CdSc3O (Pm-3m)

This crystal was built from MgSc3N (Pm-3m; itself a constructed crystal) by replacing Mg by Cd, then replacing N by O.

Method
r2SCAN: meta-GGA DFT (our DFT code), gave the structure
HSE06: hybrid DFT (our DFT code), relaxed for itself
PBEsol: plane-wave DFT (our DFT code), relaxed for itself
MACE-MPA-0: machine-learned potential, relaxed for itself

Computing times, on virtual CPUs of a shared AMD EPYC server
Method | k-points | One run
r2SCAN (our DFT code) | 8×8×8 | 22 s on 1 CPU
r2SCAN (VASP) | 8×8×8 | not given
PBEsol (our DFT code) | 8×8×8 | 13 s on 1 CPU
MS1 (VASP) | 8×8×8 | not given
r2SCAN+rVV10 (VASP) | 8×8×8 | not given
HSE06 (our DFT code) | 8×8×8 | 54 s on 4 CPUs
MACE-MPA-0 | n/a | under 1 s on 1 CPU
One run is the wall time to compute the 5-atom cell from scratch, at fixed geometry with those k-points, plus any analysis of its bands, orbitals and charges, which differs between methods.

HSE06 tends to make a metal's bands too wide and its moments too large, so a GGA is often nearer to measurement. The density of states is a broadened average over interpolated bands, and can be 20% or more from the value at the Fermi level itself.

Structure
{"space_group": "Pm-3m (No. 221)", "abc_angstrom": [4.426, 4.426, 4.426], "angles": [90, 90, 90], "sites": [["O", "1b", 0.5, 0.5, 0.5], ["Cd", "1a", 0, 0, 0], ["Sc", "3c", 0, 0.5, 0.5]]}

Properties
Formation energy (eV/atom): r2SCAN gives −1.541, HSE06 gives −1.454, PBEsol gives −1.497, MACE-MPA-0 gives −1.469
Volume per atom (Å³): r2SCAN gives 17.34, HSE06 gives 17.35, PBEsol gives 16.88, MACE-MPA-0 gives 17.30
Bulk modulus (GPa): HSE06 gives 104, PBEsol gives 107, MACE-MPA-0 gives 93
Density of states at E_F (states/eV per atom): r2SCAN gives 0.46, HSE06 gives 0.38, PBEsol gives 0.44
Shear modulus (GPa): HSE06 gives 80, PBEsol gives 78, MACE-MPA-0 gives 70
Debye temperature from elasticity (K): HSE06 gives 505, PBEsol gives 498, MACE-MPA-0 gives 474

It has no band gap in r2SCAN, and the states at the Fermi level are mainly Sc d. It has none in HSE06 either.

Stability
At 0 K, r2SCAN finds no imaginary vibration at the zone centre.